Relaxed point defects in Ti5Al2C3 (R-3m)

Each is one defect in a periodic cell, named by the atoms that it adds and removes. Nearby atoms may have rearranged, and its site needn't be the most stable one. Unless it was free, the lattice is the bulk crystal's, which may come from another functional.

O in place of one C atom (Al18C26OTi45), relaxed in r2SCAN:
90
Lattice="-3.0635 3.5374 16.1781 -7.6588 -4.4218 16.1781 -1.5318 -0.8844 32.3563" pbc="T T T"
Ti 0 0 0.006
Ti -3.064 -1.769 6.938
Ti -1.531 0.886 6.938
C -1.532 -0.884 8.084
Al -3.062 -1.768 11.516
Al -1.532 0.883 11.517
Ti -4.594 -2.652 13.81
Ti -3.064 -0.003 13.813
C -6.127 -3.538 14.888
C -4.595 -0.884 14.888
C -1.526 -0.881 14.898
C -3.062 1.768 14.892
Ti -6.124 -1.77 16.182
Ti -3.067 -1.771 16.182
Ti -4.595 0.884 16.184
Ti -1.564 0.903 16.162
C -4.596 -2.653 17.476
C -3.051 0 17.474
Ti -1.535 -0.886 18.548
Ti -6.13 -3.539 18.55
Ti -4.597 -0.884 18.551
Ti -3.069 1.77 18.555
Al -7.659 -4.422 20.84
Al -6.135 -1.763 20.832
Al -3.055 -1.764 20.832
Al -4.594 0.886 20.84
Ti -6.127 -3.537 23.117
Ti -7.659 -0.884 23.119
Ti -4.595 -0.884 23.116
Ti -1.53 -0.884 23.119
Ti -3.062 1.768 23.117
C -7.658 -2.653 24.264
C -4.595 -2.653 24.262
C -6.127 0 24.264
C -3.063 0 24.264
Ti -7.659 -4.422 25.41
Ti -6.127 -1.769 25.41
Ti -3.064 -1.769 25.41
Ti -4.595 0.885 25.41
Al -6.129 -3.538 27.695
Al -7.659 -0.886 27.694
Al -4.597 -0.884 27.695
Al -1.531 -0.884 27.696
Al -3.065 1.769 27.695
Ti -7.657 -4.421 29.991
Ti -9.186 -1.764 29.991
Ti -6.128 -1.764 29.991
Ti -3.062 -1.768 29.995
Ti -4.598 0.886 29.991
C -7.659 -2.66 31.076
C -4.597 -2.654 31.07
C -6.127 0 31.066
C -3.064 0.002 31.07
Ti -6.095 -3.519 32.34
Ti -3.064 1.732 32.34
Ti -7.659 -0.881 32.36
Ti -4.596 -0.884 32.362
O -7.659 -4.422 33.647
C -9.185 -1.78 33.652
C -6.133 -1.78 33.652
C -3.064 -1.769 33.654
C -4.589 0.895 33.652
Ti -7.661 -2.653 34.726
Ti -4.594 -2.652 34.733
Ti -6.127 -0.002 34.729
Ti -3.065 -0.005 34.733
Al -9.182 -3.541 37.008
Al -6.133 -3.541 37.008
Al -7.658 -0.894 37.01
Al -4.593 -0.884 37.018
Ti -7.658 -2.654 39.297
Ti -6.127 0 39.295
C -7.659 -4.422 40.445
C -9.19 -1.768 40.442
C -6.127 -1.768 40.442
C -4.595 0.885 40.442
Ti -9.191 -3.537 41.59
Ti -6.126 -3.537 41.59
Ti -7.659 -0.884 41.588
Ti -4.595 -0.884 41.588
Al -7.66 -2.653 43.872
Al -6.128 -0.002 43.873
Ti -9.184 -3.536 46.169
Ti -7.656 -0.887 46.169
C -9.197 -1.765 47.254
C -9.197 -3.527 49.83
C -7.672 -0.884 49.83
Ti -9.191 -1.771 50.905
Al -10.721 -2.644 53.186
Ti -10.722 -2.654 57.768

Cu in place of one Ti atom (Al18C27CuTi44), relaxed in r2SCAN:
90
Lattice="-3.0635 3.5374 16.1781 -7.6588 -4.4218 16.1781 -1.5318 -0.8844 32.3563" pbc="T T T"
Ti -3.062 -1.767 6.947
Ti -1.531 0.887 6.946
C -1.532 -0.884 8.091
Al -3.079 -1.778 11.512
Al -1.515 0.879 11.504
Ti -4.591 -2.651 13.814
Ti -3.047 -0.007 13.812
C -6.122 -3.535 14.885
C -4.591 -0.884 14.886
C -1.548 -0.894 14.883
C -3.047 1.763 14.881
Ti -7.657 -4.421 16.184
Ti -6.124 -1.768 16.187
Ti -3.061 -1.767 16.187
Ti -4.592 0.887 16.184
C -4.593 -2.652 17.464
C -3.059 0.001 17.477
Ti -3.06 1.77 18.548
Ti -6.128 -3.538 18.559
Ti -4.593 -0.88 18.558
Ti -1.525 -0.881 18.553
Al -7.656 -4.42 20.844
Al -6.125 -1.767 20.845
Al -3.061 -1.767 20.844
Al -4.594 0.885 20.844
Ti -6.124 -3.535 23.124
Ti -7.657 -0.882 23.124
Ti -4.592 -0.883 23.126
Ti -1.53 -0.883 23.125
Ti -3.061 1.769 23.124
C -4.593 -2.652 24.269
C -7.656 -2.648 24.269
C -6.123 0.001 24.27
C -3.061 0.002 24.268
Ti -7.656 -4.42 25.404
Ti -6.126 -1.767 25.42
Ti -3.061 -1.767 25.422
Ti -4.594 0.887 25.419
Al -6.141 -3.545 27.683
Al -7.659 -0.86 27.69
Al -4.588 -0.886 27.704
Al -1.534 -0.886 27.704
Al -3.06 1.787 27.683
Cu -7.656 -4.421 29.925
Ti -9.172 -1.773 29.99
Ti -6.137 -1.773 29.99
Ti -3.059 -1.766 29.994
Ti -4.593 0.902 29.99
C -4.605 -2.659 31.06
C -7.656 -2.629 31.06
C -6.125 0.003 31.064
C -3.06 0.017 31.059
Ti -9.169 -3.545 32.339
Ti -6.141 -3.546 32.339
Ti -7.656 -0.883 32.365
Ti -4.591 -0.883 32.362
C -7.656 -4.42 33.624
C -3.061 -1.767 33.645
C -9.187 -1.769 33.654
C -6.125 -1.769 33.654
C -4.592 0.887 33.655
Ti -7.657 -2.656 34.732
Ti -4.593 -2.652 34.726
Ti -6.122 -0.001 34.736
Ti -3.06 0.002 34.726
Al -9.185 -3.536 37.02
Al -6.126 -3.537 37.021
Al -7.656 -0.883 37.023
Al -4.594 -0.884 37.022
Ti -7.656 -2.652 39.302
Ti -6.125 0.002 39.304
C -7.658 -4.421 40.448
C -9.185 -1.769 40.447
C -6.125 -1.765 40.448
C -4.592 0.886 40.446
Ti -9.187 -3.535 41.598
Ti -6.125 -3.536 41.597
Ti -7.657 -0.885 41.598
Ti -4.592 -0.884 41.597
Al -7.638 -2.665 43.868
Al -6.124 0.007 43.882
Ti -9.185 -3.52 46.168
Ti -7.667 -0.891 46.168
C -9.167 -1.779 47.238
Ti -10.718 -2.631 48.517
C -9.188 -3.535 49.832
C -7.658 -0.883 49.832
Ti -9.192 -1.766 50.91
Al -10.718 -2.649 53.198
Ti -10.719 -2.651 57.776

Cu in place of one Al atom (Al17C27CuTi45), relaxed in r2SCAN:
90
Lattice="-3.0635 3.5374 16.1781 -7.6588 -4.4218 16.1781 -1.5318 -0.8844 32.3563" pbc="T T T"
Ti -1.517 0.876 6.943
Ti -3.064 -1.769 6.95
C -1.532 -0.885 8.094
Al -3.059 -1.766 11.514
Al -1.532 0.886 11.516
Ti -4.59 -2.65 13.81
Ti -3.058 0.003 13.811
C -6.122 -3.534 14.884
C -4.59 -0.882 14.887
C -1.528 -0.882 14.887
C -3.059 1.771 14.885
Ti -7.654 -4.419 16.177
Ti -6.121 -1.766 16.18
Ti -3.059 -1.766 16.187
Ti -4.59 0.886 16.18
C -4.594 -2.652 17.484
C -3.059 0.006 17.485
Ti -6.134 -3.542 18.548
Ti -3.06 1.784 18.549
Ti -4.595 -0.88 18.557
Ti -1.524 -0.88 18.559
Cu -7.665 -4.425 20.844
Al -6.167 -1.811 20.845
Al -3.057 -1.765 20.845
Al -4.574 0.95 20.845
Ti -6.142 -3.546 23.12
Ti -7.659 -0.884 23.128
Ti -4.6 -0.881 23.111
Ti -1.526 -0.881 23.11
Ti -3.064 1.785 23.121
C -7.659 -2.653 24.272
C -4.599 -2.656 24.254
C -6.126 -0.001 24.268
C -3.063 0.004 24.255
Ti -7.659 -4.422 25.421
Ti -6.124 -1.769 25.413
Ti -3.063 -1.769 25.4
Ti -4.593 0.882 25.413
Al -6.123 -3.535 27.694
Al -7.656 -0.884 27.692
Al -4.589 -0.885 27.69
Al -1.534 -0.886 27.69
Al -3.062 1.768 27.694
Ti -7.655 -4.419 29.988
Ti -9.186 -1.766 29.987
Ti -6.122 -1.765 29.988
Ti -3.059 -1.766 29.988
Ti -4.59 0.887 29.989
C -7.655 -2.65 31.063
C -4.59 -2.65 31.063
C -6.122 0.004 31.065
C -3.06 0.003 31.063
Ti -9.186 -3.536 32.358
Ti -6.123 -3.535 32.355
Ti -7.654 -0.88 32.358
Ti -4.591 -0.88 32.358
C -7.655 -4.42 33.653
C -9.185 -1.766 33.65
C -6.123 -1.765 33.653
C -3.06 -1.766 33.65
C -4.588 0.886 33.663
Ti -7.654 -2.651 34.722
Ti -4.593 -2.652 34.721
Ti -6.123 -0.002 34.736
Ti -3.049 -0.004 34.727
Al -9.208 -3.472 37.024
Al -6.123 -3.536 37.024
Al -7.716 -0.898 37.023
Al -4.529 -0.899 37.023
Ti -7.658 -2.654 39.306
Ti -6.127 -0.006 39.289
C -7.66 -4.423 40.447
C -9.19 -1.769 40.45
C -6.127 -1.768 40.446
C -4.592 0.882 40.433
Ti -9.192 -3.54 41.591
Ti -6.126 -3.537 41.594
Ti -7.658 -0.882 41.591
Ti -4.596 -0.882 41.591
Al -7.656 -2.651 43.87
Al -6.124 0.005 43.868
Ti -9.186 -3.534 46.165
Ti -7.653 -0.881 46.166
C -9.186 -1.767 47.241
Ti -10.719 -2.65 48.536
C -9.186 -3.534 49.828
C -7.653 -0.882 49.831
Ti -9.187 -1.765 50.9
Al -10.674 -2.701 53.202
Ti -10.725 -2.654 57.769

Cu in place of one C atom (Al18C26CuTi45), relaxed in r2SCAN:
90
Lattice="-3.0635 3.5374 16.1781 -7.6588 -4.4218 16.1781 -1.5318 -0.8844 32.3563" pbc="T T T"
Ti -3.062 -1.768 6.949
Ti -1.532 0.881 6.949
C -1.533 -0.885 8.093
Al -3.071 -1.773 11.5
Al -1.526 0.883 11.505
Ti -4.594 -2.652 13.785
Ti -3.071 -0.014 13.778
C -6.126 -3.537 14.866
C -4.595 -0.885 14.866
C -1.528 -0.882 14.875
C -3.062 1.768 14.858
Ti -1.602 0.925 16.105
Ti -3.067 -1.771 16.154
C -4.595 -2.653 17.453
C -3.069 0 17.45
Ti -6.127 -3.537 18.531
Ti -4.596 -0.884 18.53
Ti -3.055 1.763 18.53
Ti -1.787 -1.032 18.692
Al -7.645 -4.414 20.829
Al -4.595 0.872 20.827
Al -6.084 -1.795 20.914
Al -3.108 -1.795 20.913
Ti -6.127 -3.538 23.139
Ti -7.66 -0.884 23.109
Ti -4.596 -0.885 23.14
Ti -1.532 -0.885 23.11
Ti -3.066 1.77 23.127
C -7.662 -2.651 24.272
C -4.596 -2.653 24.288
C -6.131 0.001 24.271
C -3.061 0.001 24.272
Ti -7.658 -4.422 25.415
Ti -6.133 -1.766 25.419
Ti -3.059 -1.766 25.417
Ti -4.595 0.885 25.416
Al -6.134 -3.541 27.686
Al -7.663 -0.877 27.68
Al -4.599 -0.881 27.683
Al -1.525 -0.881 27.681
Al -3.062 1.775 27.683
Ti -7.657 -4.421 29.979
Ti -9.181 -1.753 29.957
Ti -6.135 -1.754 29.956
Ti -3.061 -1.768 29.962
Ti -4.611 0.885 29.956
C -4.597 -2.654 31.036
C -6.127 0.001 31.044
C -3.063 0.002 31.036
C -7.658 -2.656 31.053
Ti -6.056 -3.496 32.285
Ti -7.658 -0.88 32.333
Ti -4.595 -0.884 32.34
Ti -1.53 -0.884 32.34
Ti -3.064 1.688 32.283
C -9.192 -1.764 33.629
C -6.124 -1.764 33.628
C -3.064 -1.769 33.641
C -4.598 0.88 33.628
Cu -7.659 -4.422 34.017
Ti -4.605 -2.659 34.709
Ti -6.127 0 34.708
Ti -3.064 0.01 34.708
Ti -7.659 -2.36 34.871
Al -9.208 -3.526 37.028
Al -6.109 -3.527 37.028
Al -4.606 -0.877 37.006
Al -7.66 -0.834 37.092
Ti -7.659 -2.654 39.288
Ti -6.127 0 39.318
C -7.66 -4.422 40.437
C -6.128 -1.773 40.449
C -9.19 -1.773 40.45
C -4.593 0.886 40.45
Ti -9.189 -3.538 41.589
Ti -6.129 -3.539 41.589
Ti -7.659 -0.891 41.597
Ti -4.595 -0.885 41.594
Al -7.654 -2.661 43.858
Al -6.126 -0.005 43.861
Ti -9.173 -3.537 46.135
Ti -7.65 -0.898 46.134
C -9.192 -1.767 47.231
Ti -7.655 -2.655 48.512
Ti -6.127 0 48.519
C -9.187 -3.541 49.807
C -7.653 -0.885 49.806
Ti -8.937 -1.916 51.049
Al -10.722 -2.674 53.206
Ti -10.723 -2.652 57.767

Rh in place of one Ti atom (Al18C27RhTi44), relaxed in r2SCAN:
90
Lattice="-3.0635 3.5374 16.1781 -7.6588 -4.4218 16.1781 -1.5318 -0.8844 32.3563" pbc="T T T"
Ti -3.069 -1.772 6.945
Ti -1.52 0.878 6.96
C -1.551 -0.896 8.074
Al -3.093 -1.786 11.521
Al -1.478 0.854 11.489
Ti -4.594 -2.652 13.806
Ti -3.059 -0.001 13.791
C -6.129 -3.539 14.878
C -4.595 -0.881 14.877
C -1.534 -0.886 14.884
C -3.061 1.768 14.875
Ti -6.126 -1.769 16.172
Ti -3.064 -1.769 16.172
Ti -1.534 0.886 16.175
C -4.595 -2.653 17.47
C -3.064 0 17.469
Ti -6.127 -3.538 18.547
Ti -4.596 -0.885 18.546
Ti -1.533 -0.885 18.546
Ti -3.065 1.768 18.546
Al -7.657 -4.421 20.845
Al -6.125 -1.77 20.847
Al -3.064 -1.769 20.846
Al -4.591 0.884 20.846
Ti -6.138 -3.544 23.138
Ti -7.66 -0.878 23.124
Ti -4.588 -0.888 23.13
Ti -1.54 -0.889 23.13
Ti -3.064 1.782 23.138
C -4.611 -2.662 24.276
C -7.658 -2.63 24.252
C -6.124 -0.002 24.277
C -3.063 0.019 24.275
Ti -6.128 -1.762 25.428
Ti -3.063 -1.769 25.416
Ti -4.602 0.882 25.429
Rh -7.658 -4.421 25.501
Al -6.185 -3.571 27.667
Al -7.662 -0.851 27.699
Al -4.583 -0.891 27.684
Al -1.544 -0.891 27.683
Al -3.063 1.83 27.667
Ti -7.658 -4.421 30.006
Ti -9.186 -1.77 29.969
Ti -6.129 -1.77 29.97
Ti -3.062 -1.768 29.982
Ti -4.593 0.889 29.969
C -4.597 -2.654 31.053
C -7.659 -2.65 31.062
C -6.124 -0.001 31.055
C -3.063 0.003 31.053
Ti -4.595 -0.884 32.349
Ti -1.531 -0.884 32.348
Ti -6.125 -3.536 32.353
Ti -7.659 -0.883 32.35
Ti -3.063 1.767 32.353
C -9.191 -1.768 33.647
C -6.127 -1.768 33.648
C -3.063 -1.769 33.647
C -4.596 0.884 33.647
C -7.659 -4.422 33.651
Ti -7.66 -2.653 34.725
Ti -4.596 -2.653 34.725
Ti -6.128 0 34.724
Ti -3.065 -0.001 34.724
Al -9.194 -3.538 37.024
Al -6.126 -3.537 37.018
Al -7.659 -0.882 37.025
Al -4.593 -0.881 37.024
Ti -7.653 -2.657 39.302
Ti -6.127 0.008 39.308
C -9.17 -1.78 40.43
C -7.662 -4.424 40.455
C -6.127 -1.765 40.455
C -4.579 0.875 40.453
Ti -9.184 -3.54 41.608
Ti -6.128 -3.538 41.593
Ti -7.653 -0.889 41.607
Ti -4.601 -0.889 41.607
Al -7.631 -2.673 43.877
Al -6.127 0.014 43.862
Ti -9.189 -3.533 46.147
Ti -7.661 -0.886 46.148
C -9.188 -1.77 47.24
Ti -6.127 0 48.527
C -9.191 -3.538 49.826
C -7.658 -0.884 49.827
Ti -9.191 -1.77 50.903
Al -10.724 -2.656 53.202
Ti -10.722 -2.646 57.787

Rh in place of one Al atom (Al17C27RhTi45, net moment 0.7 μB), relaxed in r2SCAN:
90
Lattice="-3.0635 3.5374 16.1781 -7.6588 -4.4218 16.1781 -1.5318 -0.8844 32.3563" pbc="T T T"
Ti 0 0 -0.003
Ti -1.514 0.872 6.935
Ti -3.069 -1.772 6.953
C -1.532 -0.885 8.094
Al -3.06 -1.767 11.513
Al -1.536 0.886 11.514
Ti -4.593 -2.652 13.81
Ti -3.063 0 13.81
C -6.125 -3.536 14.885
C -4.593 -0.884 14.887
C -1.532 -0.884 14.887
C -3.063 1.768 14.886
Ti -6.123 -1.77 16.181
Ti -3.063 -1.768 16.194
Ti -4.592 0.883 16.181
Ti -1.533 0.883 16.181
C -4.595 -2.653 17.487
C -3.063 0.001 17.487
Ti -6.144 -3.547 18.557
Ti -4.602 -0.881 18.566
Ti -1.524 -0.88 18.566
Ti -3.063 1.787 18.558
Rh -7.658 -4.421 20.822
Al -6.202 -1.837 20.844
Al -3.058 -1.765 20.843
Al -4.576 0.986 20.843
Ti -6.148 -3.55 23.114
Ti -7.661 -0.88 23.131
Ti -4.606 -0.879 23.1
Ti -1.523 -0.879 23.1
Ti -3.065 1.79 23.113
C -4.598 -2.655 24.248
C -3.065 0.001 24.249
C -7.661 -2.654 24.271
C -6.127 -0.002 24.268
Ti -7.66 -4.423 25.425
Ti -6.124 -1.77 25.41
Ti -3.065 -1.769 25.392
Ti -4.593 0.88 25.411
Al -6.125 -3.536 27.691
Al -7.658 -0.886 27.69
Al -4.591 -0.887 27.688
Al -1.538 -0.888 27.688
Al -3.065 1.764 27.692
Ti -7.659 -4.422 29.987
Ti -9.19 -1.769 29.986
Ti -6.126 -1.768 29.987
Ti -3.062 -1.768 29.987
Ti -4.595 0.885 29.989
C -7.66 -2.652 31.063
C -4.593 -2.652 31.063
C -6.126 0.002 31.065
C -3.064 0.001 31.064
Ti -6.127 -3.537 32.352
Ti -7.658 -0.88 32.359
Ti -4.595 -0.88 32.359
Ti -3.066 1.768 32.359
C -9.19 -1.768 33.648
C -3.063 -1.768 33.647
C -7.659 -4.422 33.652
C -6.127 -1.767 33.652
C -4.594 0.884 33.665
Ti -7.656 -2.655 34.718
Ti -4.598 -2.654 34.717
Ti -6.127 -0.008 34.744
Ti -3.047 -0.009 34.736
Al -6.127 -3.537 37.023
Al -9.21 -3.442 37.022
Al -7.755 -0.916 37.022
Al -4.498 -0.918 37.021
Ti -7.656 -2.657 39.309
Ti -6.128 -0.012 39.278
C -7.661 -4.423 40.446
C -9.192 -1.77 40.45
C -6.129 -1.768 40.446
C -4.595 0.883 40.427
Ti -9.195 -3.542 41.589
Ti -6.128 -3.538 41.598
Ti -7.658 -0.881 41.588
Ti -4.597 -0.88 41.589
Al -7.66 -2.651 43.868
Al -6.127 0.005 43.866
Ti -9.19 -3.537 46.164
Ti -7.657 -0.884 46.165
C -9.19 -1.77 47.241
C -9.19 -3.537 49.826
C -7.657 -0.885 49.831
Ti -9.191 -1.766 50.896
Al -10.65 -2.717 53.2
Ti -10.728 -2.654 57.767

Rh in place of one C atom (Al18C26RhTi45), relaxed in r2SCAN:
90
Lattice="-3.0635 3.5374 16.1781 -7.6588 -4.4218 16.1781 -1.5318 -0.8844 32.3563" pbc="T T T"
Ti -3.014 -1.74 6.99
Ti -1.528 0.834 6.99
C -1.528 -0.883 8.163
Al -3.079 -1.778 11.485
Al -1.525 0.899 11.489
Ti -4.593 -2.652 13.773
Ti -3.068 -0.012 13.755
C -6.124 -3.535 14.847
C -4.593 -0.886 14.846
C -3.056 1.766 14.837
C -1.523 -0.879 14.854
Ti -3.054 -1.763 16.142
Ti -1.586 0.917 16.088
C -4.593 -2.652 17.442
C -3.039 0.009 17.427
Ti -6.13 -3.539 18.514
Ti -4.593 -0.878 18.514
Ti -3.09 1.785 18.472
Ti -1.586 -0.916 18.567
Al -7.672 -4.43 20.797
Al -6.063 -1.803 20.801
Al -3.122 -1.803 20.8
Al -4.591 0.906 20.796
Ti -6.138 -3.544 23.079
Ti -7.662 -0.879 23.06
Ti -4.591 -0.866 23.08
Ti -1.522 -0.879 23.06
Ti -3.105 1.797 23.168
C -4.592 -2.651 24.216
C -7.652 -2.647 24.246
C -6.125 -0.003 24.246
C -3.059 -0.003 24.247
Ti -7.634 -4.407 25.422
Ti -6.123 -1.768 25.371
Ti -3.06 -1.767 25.371
Ti -4.592 0.862 25.424
Al -6.116 -3.531 27.666
Al -7.656 -0.878 27.652
Al -4.595 -0.896 27.665
Al -1.528 -0.882 27.654
Al -3.047 1.767 27.667
Ti -9.18 -1.753 29.937
Ti -6.133 -1.755 29.938
Ti -3.06 -1.767 29.944
Ti -4.608 0.886 29.933
Ti -7.656 -4.42 29.954
C -7.656 -2.66 31.035
C -4.599 -2.655 31.016
C -6.127 0.003 31.024
C -3.062 0.008 31.015
Ti -6.07 -3.505 32.268
Ti -7.656 -0.891 32.322
Ti -4.6 -0.879 32.302
Ti -3.063 1.706 32.266
C -9.184 -1.791 33.606
C -6.129 -1.79 33.605
C -3.062 -1.768 33.559
C -4.575 0.901 33.605
Ti -7.657 -2.585 34.746
Ti -4.567 -2.637 34.652
Ti -6.12 -0.001 34.692
Ti -3.063 -0.031 34.651
Rh -7.654 -4.419 36.559
Al -4.575 -0.891 36.974
Al -7.656 -0.812 36.979
Al -9.597 -3.297 37.089
Al -5.712 -3.297 37.093
Ti -7.655 -2.659 39.238
Ti -6.109 -0.006 39.258
C -7.656 -4.42 40.389
C -9.182 -1.766 40.424
C -6.128 -1.765 40.424
C -4.595 0.89 40.425
Ti -7.656 -0.882 41.55
Ti -9.179 -3.539 41.554
Ti -6.132 -3.54 41.551
Ti -4.613 -0.87 41.603
Al -7.651 -2.654 43.83
Al -6.137 0.006 43.843
Ti -9.171 -3.536 46.115
Ti -7.649 -0.897 46.116
C -9.195 -1.763 47.213
Ti -9.182 -5.301 48.48
Ti -7.664 -2.647 48.5
Ti -6.124 -0.007 48.48
C -9.207 -3.521 49.784
C -7.678 -0.875 49.783
Ti -9.131 -1.802 50.924
Al -10.717 -3.126 53.267
Ti -10.718 -2.642 57.732

Bi in place of one Ti atom (Al18BiC27Ti44), relaxed in r2SCAN:
90
Lattice="-3.0635 3.5374 16.1781 -7.6588 -4.4218 16.1781 -1.5318 -0.8844 32.3563" pbc="T T T"
Ti -3.094 -1.786 6.894
Ti -1.514 0.873 6.931
C -1.592 -0.919 7.974
Al -3.07 -1.773 11.514
Al -1.916 1.106 11.642
Ti -4.594 -2.652 13.803
Ti -3.077 -0.007 13.829
C -6.12 -3.534 14.905
C -4.595 -0.891 14.905
C -1.525 -0.88 14.872
C -3.068 1.772 14.894
Ti -6.126 -1.769 16.185
Ti -3.064 -1.769 16.184
C -4.595 -2.653 17.472
C -3.063 0.001 17.471
Ti -6.129 -3.538 18.546
Ti -4.596 -0.884 18.545
Ti -1.531 -0.884 18.542
Ti -3.063 1.768 18.545
Al -7.659 -4.422 20.823
Al -6.122 -1.765 20.828
Al -3.064 -1.769 20.831
Al -4.593 0.879 20.829
Ti -6.146 -3.548 23.107
Ti -7.66 -0.851 23.074
Ti -4.59 -0.888 23.108
Ti -1.538 -0.888 23.108
Ti -3.064 1.79 23.109
C -7.658 -2.585 24.153
C -6.131 0.002 24.238
C -4.609 -2.661 24.253
C -3.064 0.016 24.253
Ti -6.143 -1.762 25.377
Ti -3.064 -1.769 25.413
Ti -4.61 0.894 25.377
Bi -7.66 -4.422 26.084
Al -7.659 -0.879 27.691
Al -4.655 -0.852 27.677
Al -1.472 -0.85 27.677
Al -5.746 -3.318 27.822
Al -3.064 1.325 27.82
Ti -7.657 -4.421 29.944
Ti -9.19 -1.75 30.007
Ti -6.124 -1.75 30.008
Ti -3.063 -1.768 29.955
Ti -4.608 0.876 30.008
C -7.658 -2.66 31.049
C -4.589 -2.649 31.073
C -6.132 0.004 31.083
C -3.063 -0.006 31.072
Ti -9.189 -3.538 32.351
Ti -6.128 -3.538 32.352
Ti -7.658 -0.883 32.363
Ti -4.59 -0.887 32.358
Ti -1.536 -0.887 32.358
C -7.659 -4.422 33.641
C -9.191 -1.769 33.649
C -4.594 0.884 33.649
C -6.126 -1.769 33.65
C -3.063 -1.768 33.651
Ti -7.661 -2.655 34.72
Ti -4.595 -2.653 34.725
Ti -6.127 0 34.723
Ti -3.064 0.001 34.724
Al -9.189 -3.544 37.008
Al -6.13 -3.539 36.979
Al -7.653 -0.882 37.007
Al -4.598 -0.88 37.007
Ti -7.631 -2.671 39.252
Ti -6.127 0.006 39.286
C -9.131 -1.802 40.332
C -7.656 -4.42 40.417
C -6.128 -1.773 40.416
C -4.582 0.876 40.431
Ti -9.178 -3.528 41.556
Ti -6.128 -3.538 41.579
Ti -7.661 -0.901 41.555
Ti -4.595 -0.902 41.555
Al -7.655 -2.656 43.869
Al -6.129 -0.068 43.855
Ti -9.174 -3.546 46.186
Ti -7.641 -0.891 46.186
C -9.196 -1.764 47.228
Ti -10.722 -2.651 48.529
Ti -6.127 0.005 48.536
C -9.191 -3.538 49.827
C -7.659 -0.883 49.829
Ti -9.193 -1.769 50.898
Al -10.727 -2.648 53.186
Ti -10.708 -2.647 57.734

Bi in place of one Al atom (Al17BiC27Ti45), relaxed in r2SCAN:
90
Lattice="-3.0635 3.5374 16.1781 -7.6588 -4.4218 16.1781 -1.5318 -0.8844 32.3563" pbc="T T T"
Ti -3.067 -1.771 6.945
Ti -1.56 0.906 6.96
C -1.527 -0.882 8.08
Al -3.064 -1.769 11.519
Al -1.524 0.884 11.515
Ti -4.593 -2.652 13.809
Ti -3.06 0.003 13.808
C -6.126 -3.537 14.883
C -4.594 -0.882 14.879
C -1.529 -0.883 14.879
C -3.061 1.771 14.883
Ti -7.657 -4.421 16.181
Ti -3.061 -1.767 16.173
C -4.589 -2.65 17.456
C -3.062 -0.004 17.455
Ti -6.1 -3.522 18.534
Ti -4.594 -0.885 18.538
Ti -1.532 -0.885 18.539
Ti -3.063 1.737 18.534
Bi -7.656 -4.42 20.839
Al -3.058 -1.766 20.843
Al -6.068 -1.665 20.842
Al -4.651 0.789 20.842
Ti -6.091 -3.517 23.138
Ti -7.655 -0.873 23.123
Ti -4.589 -0.884 23.137
Ti -1.531 -0.884 23.137
Ti -3.059 1.733 23.138
C -7.655 -2.652 24.257
C -4.587 -2.649 24.29
C -6.124 0.002 24.277
C -3.06 -0.003 24.29
Ti -7.655 -4.42 25.405
Ti -6.129 -1.764 25.422
Ti -3.06 -1.767 25.43
Ti -4.597 0.89 25.422
Al -6.13 -3.539 27.691
Al -7.657 -0.882 27.697
Al -4.596 -0.881 27.696
Al -1.525 -0.881 27.697
Al -3.06 1.776 27.693
Ti -7.653 -4.419 29.984
Ti -9.187 -1.767 29.987
Ti -6.124 -1.769 29.984
Ti -3.06 -1.767 29.986
Ti -4.591 0.886 29.986
C -7.657 -2.651 31.061
C -4.592 -2.652 31.06
C -6.125 0 31.057
C -3.061 0.001 31.061
Ti -9.185 -3.536 32.352
Ti -6.125 -3.536 32.354
Ti -7.656 -0.887 32.352
Ti -4.594 -0.887 32.352
C -7.657 -4.421 33.644
C -6.125 -1.769 33.644
C -4.598 0.888 33.634
C -9.19 -1.767 33.658
C -3.06 -1.767 33.658
Ti -7.652 -2.657 34.728
Ti -4.602 -2.657 34.728
Ti -6.127 0.001 34.717
Ti -3.09 0.016 34.712
Al -9.125 -3.634 37.02
Al -6.122 -3.535 37.019
Al -7.539 -0.885 37.02
Al -4.705 -0.885 37.02
Ti -7.647 -2.656 39.301
Ti -6.123 0.005 39.316
C -9.188 -1.766 40.436
C -7.655 -4.42 40.455
C -6.123 -1.767 40.455
C -4.596 0.889 40.469
Ti -9.181 -3.532 41.6
Ti -6.123 -3.535 41.598
Ti -7.656 -0.889 41.6
Ti -4.591 -0.889 41.6
Al -7.656 -2.653 43.875
Al -6.125 -0.002 43.875
Ti -9.187 -3.535 46.165
Ti -7.657 -0.881 46.162
C -9.188 -1.768 47.239
Ti -10.718 -2.649 48.53
Ti -7.659 -2.649 48.53
Ti -6.128 0.002 48.53
C -9.189 -3.538 49.837
C -7.658 -0.883 49.822
Ti -9.19 -1.761 50.906
Al -10.773 -2.548 53.198
Ti -10.713 -2.648 57.778
